Relaxed surfaces of AlTi9N12 (C2/m)

Miller indices refer to the conventional cell with roughly a = 5.1 Å, b = 8.9 Å, c = 10.2 Å, beta = 109.5°. A slab's termination, or an adsorbate's site, needn't be the most stable one. Unless it was free, the lattice is the bulk crystal's, which may come from another functional.

A (132) slab (5 Al, 60 N and 45 Ti atoms), relaxed in r2SCAN:
110
Lattice="8.8767 0 0 2.892 11.8017 0 0 0 23.2784" pbc="T T F"
N 8.888 8.798 7.246
N 2.933 2.927 7.254
N 5.997 5.8 7.438
N 8.841 5.882 7.438
N 3.024 11.685 7.394
N 2.934 0.061 7.501
N 5.779 3.012 7.498
N 8.943 3 7.523
Ti 7.389 4.323 7.503
Ti 4.417 4.495 7.548
N 2.844 5.799 7.501
Ti 7.297 7.342 7.543
N 2.828 8.94 7.48
N 6.058 8.975 7.466
Ti 4.442 10.194 7.492
Ti 10.369 10.437 7.53
N 8.687 11.634 7.505
Ti 1.389 1.414 7.569
Ti 4.371 1.546 7.564
Ti 1.513 4.367 7.604
Ti 10.273 7.49 7.561
Al 7.526 10.152 7.646
N 7.367 4.385 9.429
N 4.399 10.315 9.411
N 1.338 1.363 9.507
N 4.477 1.434 9.499
N 4.437 4.466 9.496
Ti 3.004 5.921 9.502
N 7.321 7.357 9.482
N 10.356 7.365 9.507
N 10.413 10.456 9.488
Ti 8.855 11.779 9.482
Ti 8.808 2.905 9.588
Ti 5.885 2.958 9.572
N 1.407 4.446 9.551
Ti 5.855 5.924 9.597
Ti 8.823 5.943 9.589
N 4.405 7.395 9.618
Ti 2.935 8.826 9.584
Ti 5.886 8.825 9.602
N 7.298 10.378 9.586
Al 2.899 11.783 9.598
Ti 5.844 11.791 9.584
N 7.392 1.483 9.67
N 5.906 0.025 11.56
N 3.086 0.104 11.633
N 8.807 0.051 11.628
Ti 1.551 1.484 11.582
Al 4.431 1.483 11.639
N 5.776 2.862 11.646
Ti 4.395 4.426 11.647
Ti 1.445 4.452 11.598
N 2.898 5.888 11.568
N 5.833 5.929 11.633
N 8.879 5.911 11.639
Ti 7.396 7.332 11.569
Ti 10.315 7.384 11.639
N 5.921 8.838 11.646
N 2.875 8.856 11.64
Ti 7.359 10.341 11.632
Ti 7.311 1.481 11.697
N 2.956 2.94 11.718
N 8.932 2.915 11.65
Ti 4.358 7.435 11.71
N 8.856 8.879 11.711
Ti 10.309 10.315 11.681
N 1.47 1.482 13.608
Ti 2.977 0.007 13.706
Ti 0.054 0.06 13.69
Ti 5.91 2.976 13.695
Al 8.854 2.984 13.681
N 4.455 4.389 13.692
Ti 5.868 5.942 13.677
Ti 8.819 5.941 13.694
N 7.349 7.372 13.661
Ti 2.931 8.824 13.69
Ti 5.899 8.843 13.682
N 10.347 10.321 13.727
N 4.385 1.531 13.779
N 7.524 1.602 13.771
Ti 2.899 2.988 13.796
N 1.341 4.311 13.79
N 4.433 7.41 13.796
N 10.274 7.402 13.771
Ti 8.75 8.846 13.776
N 7.317 10.301 13.783
N 4.387 10.382 13.85
N 7.355 4.452 13.867
Al 4.228 4.615 15.632
Ti 4.491 1.42 15.714
Ti 7.473 1.551 15.709
Ti 1.385 4.33 15.748
Ti 10.357 7.277 15.718
Ti 4.457 7.426 15.735
Ti 7.337 10.272 15.73
Ti 10.241 10.4 15.674
N 5.928 2.905 15.777
N 3.067 3.133 15.774
Ti 7.312 4.573 15.786
N 5.696 5.792 15.812
N 8.926 5.827 15.799
N 2.913 8.885 15.841
N 5.757 8.967 15.84
N 8.91 8.968 15.777
Ti 4.365 10.444 15.776
N 5.975 11.755 15.78
N 11.688 11.767 15.755
N 8.73 3.082 15.884
N 5.929 0.038 16.024
N 2.866 5.969 16.032

A (132) slab with H added as an adsorbate (5 Al, 1 H, 60 N and 45 Ti atoms), relaxed in r2SCAN with the first 66 atoms held:
111
Lattice="8.8767 0 0 2.892 11.8017 0 0 0 23.2784" pbc="T T F"
N 2.933 2.927 6.004
N 8.888 8.798 5.996
N 3.024 11.685 6.144
N 5.779 3.012 6.248
N 5.997 5.8 6.188
N 8.841 5.882 6.188
N 2.828 8.94 6.23
N 6.058 8.975 6.216
Ti 4.442 10.194 6.242
N 2.934 0.061 6.251
Ti 1.389 1.414 6.319
Ti 4.371 1.546 6.314
N 8.943 3 6.273
Ti 7.389 4.323 6.253
Ti 4.417 4.495 6.298
N 2.844 5.799 6.251
Ti 7.297 7.342 6.293
Ti 10.273 7.49 6.311
Ti 10.369 10.437 6.28
N 8.687 11.634 6.255
Ti 1.513 4.367 6.354
Al 7.526 10.152 6.396
N 4.477 1.434 8.249
N 7.367 4.385 8.179
N 4.437 4.466 8.246
N 7.321 7.357 8.232
N 4.399 10.315 8.161
N 10.413 10.456 8.238
Ti 8.855 11.779 8.232
N 1.338 1.363 8.257
Ti 8.808 2.905 8.338
Ti 5.885 2.958 8.322
N 1.407 4.446 8.301
Ti 3.004 5.921 8.252
Ti 5.855 5.924 8.347
Ti 8.823 5.943 8.339
N 10.356 7.365 8.257
Ti 2.935 8.826 8.334
N 7.298 10.378 8.336
Al 2.899 11.783 8.348
Ti 5.844 11.791 8.334
N 7.392 1.483 8.42
N 4.405 7.395 8.368
Ti 5.886 8.825 8.352
N 5.906 0.025 10.31
Ti 1.551 1.484 10.332
Ti 1.445 4.452 10.348
N 2.898 5.888 10.318
Ti 7.396 7.332 10.319
N 3.086 0.104 10.383
N 8.807 0.051 10.378
Al 4.431 1.483 10.389
Ti 7.311 1.481 10.447
N 5.776 2.862 10.396
N 8.932 2.915 10.4
Ti 4.395 4.426 10.397
N 5.833 5.929 10.383
N 8.879 5.911 10.389
Ti 10.315 7.384 10.389
N 5.921 8.838 10.396
N 2.875 8.856 10.39
Ti 7.359 10.341 10.382
Ti 10.309 10.315 10.431
N 2.956 2.94 10.468
Ti 4.358 7.435 10.46
N 8.856 8.879 10.461
Ti 0.057 0.067 12.432
N 1.461 1.487 12.359
Ti 5.909 2.974 12.431
Al 8.848 2.975 12.417
Ti 5.87 5.946 12.425
Ti 8.813 5.936 12.445
N 7.351 7.372 12.411
Ti 2.946 8.832 12.442
Ti 5.907 8.847 12.422
Ti 5.869 11.799 12.445
N 4.382 1.535 12.525
N 7.513 1.596 12.522
Ti 2.903 2.987 12.533
N 1.338 4.306 12.547
N 4.447 4.395 12.457
N 10.275 7.404 12.538
Ti 8.734 8.854 12.499
N 7.329 10.31 12.53
N 10.35 10.32 12.478
N 7.355 4.446 12.616
N 4.429 7.406 12.554
N 4.389 10.383 12.6
Al 4.303 4.538 14.407
Ti 10.259 10.407 14.415
Ti 4.443 1.445 14.455
Ti 7.432 1.525 14.453
N 5.906 2.937 14.55
N 3.071 3.099 14.526
Ti 1.335 4.26 14.492
Ti 7.297 4.571 14.536
Ti 10.24 7.396 14.452
Ti 4.519 7.469 14.481
Ti 7.35 10.3 14.472
Ti 4.369 10.456 14.526
N 5.975 11.753 14.542
N 11.687 11.762 14.521
N 8.725 3.062 14.641
N 5.719 5.804 14.562
N 8.949 5.809 14.552
N 2.921 8.875 14.599
N 8.946 8.91 14.56
N 5.774 8.966 14.597
N 5.934 0.027 14.761
N 2.931 5.912 15.02
H 2.976 5.88 16.045

A (132) slab with H added as an adsorbate (5 Al, 1 H, 60 N and 45 Ti atoms), relaxed in r2SCAN with the first 66 atoms held:
111
Lattice="8.8767 0 0 2.892 11.8017 0 0 0 23.2784" pbc="T T F"
N 2.933 2.927 6.004
N 8.888 8.798 5.996
N 3.024 11.685 6.144
N 5.779 3.012 6.248
N 5.997 5.8 6.188
N 8.841 5.882 6.188
N 2.828 8.94 6.23
N 6.058 8.975 6.216
Ti 4.442 10.194 6.242
N 2.934 0.061 6.251
Ti 1.389 1.414 6.319
Ti 4.371 1.546 6.314
N 8.943 3 6.273
Ti 7.389 4.323 6.253
Ti 4.417 4.495 6.298
N 2.844 5.799 6.251
Ti 7.297 7.342 6.293
Ti 10.273 7.49 6.311
Ti 10.369 10.437 6.28
N 8.687 11.634 6.255
Ti 1.513 4.367 6.354
Al 7.526 10.152 6.396
N 4.477 1.434 8.249
N 7.367 4.385 8.179
N 4.437 4.466 8.246
N 7.321 7.357 8.232
N 4.399 10.315 8.161
N 10.413 10.456 8.238
Ti 8.855 11.779 8.232
N 1.338 1.363 8.257
Ti 8.808 2.905 8.338
Ti 5.885 2.958 8.322
N 1.407 4.446 8.301
Ti 3.004 5.921 8.252
Ti 5.855 5.924 8.347
Ti 8.823 5.943 8.339
N 10.356 7.365 8.257
Ti 2.935 8.826 8.334
N 7.298 10.378 8.336
Al 2.899 11.783 8.348
Ti 5.844 11.791 8.334
N 7.392 1.483 8.42
N 4.405 7.395 8.368
Ti 5.886 8.825 8.352
N 5.906 0.025 10.31
Ti 1.551 1.484 10.332
Ti 1.445 4.452 10.348
N 2.898 5.888 10.318
Ti 7.396 7.332 10.319
N 3.086 0.104 10.383
N 8.807 0.051 10.378
Al 4.431 1.483 10.389
Ti 7.311 1.481 10.447
N 5.776 2.862 10.396
N 8.932 2.915 10.4
Ti 4.395 4.426 10.397
N 5.833 5.929 10.383
N 8.879 5.911 10.389
Ti 10.315 7.384 10.389
N 5.921 8.838 10.396
N 2.875 8.856 10.39
Ti 7.359 10.341 10.382
Ti 10.309 10.315 10.431
N 2.956 2.94 10.468
Ti 4.358 7.435 10.46
N 8.856 8.879 10.461
Ti 0.046 0.064 12.438
N 1.45 1.501 12.372
Ti 5.915 2.968 12.435
N 4.465 4.385 12.45
Ti 5.879 5.94 12.418
Ti 8.824 5.939 12.439
N 7.348 7.371 12.412
Ti 2.945 8.825 12.432
Ti 5.9 8.84 12.438
Ti 5.862 11.798 12.438
N 4.363 1.538 12.527
N 7.495 1.579 12.516
Ti 2.897 2.999 12.507
Al 8.88 2.961 12.496
N 1.368 4.341 12.525
N 4.433 7.395 12.542
N 10.271 7.415 12.516
Ti 8.733 8.846 12.507
N 7.322 10.31 12.531
N 10.353 10.313 12.477
N 4.388 10.382 12.601
N 7.379 4.43 12.651
Ti 7.305 1.419 14.434
Al 4.335 4.523 14.397
Ti 10.31 7.366 14.447
Ti 10.278 10.357 14.415
Ti 4.374 1.47 14.456
N 5.902 2.935 14.549
N 3.079 3.094 14.546
Ti 1.543 4.514 14.462
Ti 4.454 7.412 14.475
N 8.919 8.936 14.544
Ti 7.35 10.288 14.468
Ti 4.383 10.437 14.526
N 5.955 11.759 14.548
N 11.667 11.771 14.534
N 8.794 3.02 14.635
Ti 7.319 4.583 14.553
N 5.744 5.78 14.577
N 8.939 5.83 14.556
N 2.908 8.875 14.594
N 5.757 8.96 14.586
N 5.921 0.031 14.751
N 2.886 5.939 14.759
H 9.446 2.356 15.063

A (132) slab with OH added as an adsorbate (5 Al, 1 H, 60 N, 1 O and 45 Ti atoms), relaxed in r2SCAN with the first 66 atoms held:
112
Lattice="8.8767 0 0 2.892 11.8017 0 0 0 23.2784" pbc="T T F"
N 2.933 2.927 6.004
N 8.888 8.798 5.996
N 3.024 11.685 6.144
N 5.779 3.012 6.248
N 5.997 5.8 6.188
N 8.841 5.882 6.188
N 2.828 8.94 6.23
N 6.058 8.975 6.216
Ti 4.442 10.194 6.242
N 2.934 0.061 6.251
Ti 1.389 1.414 6.319
Ti 4.371 1.546 6.314
N 8.943 3 6.273
Ti 7.389 4.323 6.253
Ti 4.417 4.495 6.298
N 2.844 5.799 6.251
Ti 7.297 7.342 6.293
Ti 10.273 7.49 6.311
Ti 10.369 10.437 6.28
N 8.687 11.634 6.255
Ti 1.513 4.367 6.354
Al 7.526 10.152 6.396
N 4.477 1.434 8.249
N 7.367 4.385 8.179
N 4.437 4.466 8.246
N 7.321 7.357 8.232
N 4.399 10.315 8.161
N 10.413 10.456 8.238
Ti 8.855 11.779 8.232
N 1.338 1.363 8.257
Ti 8.808 2.905 8.338
Ti 5.885 2.958 8.322
N 1.407 4.446 8.301
Ti 3.004 5.921 8.252
Ti 5.855 5.924 8.347
Ti 8.823 5.943 8.339
N 10.356 7.365 8.257
Ti 2.935 8.826 8.334
N 7.298 10.378 8.336
Al 2.899 11.783 8.348
Ti 5.844 11.791 8.334
N 7.392 1.483 8.42
N 4.405 7.395 8.368
Ti 5.886 8.825 8.352
N 5.906 0.025 10.31
Ti 1.551 1.484 10.332
Ti 1.445 4.452 10.348
N 2.898 5.888 10.318
Ti 7.396 7.332 10.319
N 3.086 0.104 10.383
N 8.807 0.051 10.378
Al 4.431 1.483 10.389
Ti 7.311 1.481 10.447
N 5.776 2.862 10.396
N 8.932 2.915 10.4
Ti 4.395 4.426 10.397
N 5.833 5.929 10.383
N 8.879 5.911 10.389
Ti 10.315 7.384 10.389
N 5.921 8.838 10.396
N 2.875 8.856 10.39
Ti 7.359 10.341 10.382
Ti 10.309 10.315 10.431
N 2.956 2.94 10.468
Ti 4.358 7.435 10.46
N 8.856 8.879 10.461
N 1.475 1.471 12.356
Al 8.857 2.974 12.431
N 4.461 4.389 12.438
Ti 8.82 5.937 12.443
Ti 5.868 5.959 12.432
N 7.349 7.369 12.403
Ti 2.969 8.864 12.45
Ti 5.858 8.884 12.446
N 4.39 1.54 12.528
N 7.521 1.613 12.515
Ti 5.902 2.983 12.451
N 1.338 4.306 12.537
N 4.434 7.414 12.547
N 10.266 7.4 12.52
Ti 8.747 8.843 12.523
N 7.313 10.297 12.533
N 10.347 10.317 12.474
Ti 2.995 11.798 12.467
Ti 5.825 11.775 12.488
Ti 2.898 2.974 12.552
N 7.353 4.46 12.618
N 4.391 10.377 12.568
Ti 7.48 1.546 14.447
Al 4.218 4.635 14.373
Ti 10.238 10.396 14.422
Ti 4.496 1.408 14.455
N 5.943 2.902 14.509
N 3.071 3.144 14.516
Ti 1.38 4.326 14.497
Ti 7.308 4.575 14.533
N 8.928 5.827 14.542
Ti 10.363 7.28 14.459
Ti 4.452 7.444 14.49
N 8.904 8.968 14.516
Ti 7.336 10.268 14.479
N 6.01 11.773 14.52
N 11.67 11.773 14.475
N 8.734 3.083 14.626
N 5.697 5.796 14.559
N 2.901 8.878 14.57
N 5.753 8.98 14.574
N 5.936 0.037 14.765
N 2.868 5.979 14.774
Ti 4.358 10.482 14.862
O 4.324 10.549 16.694
H 4.905 10.166 17.353
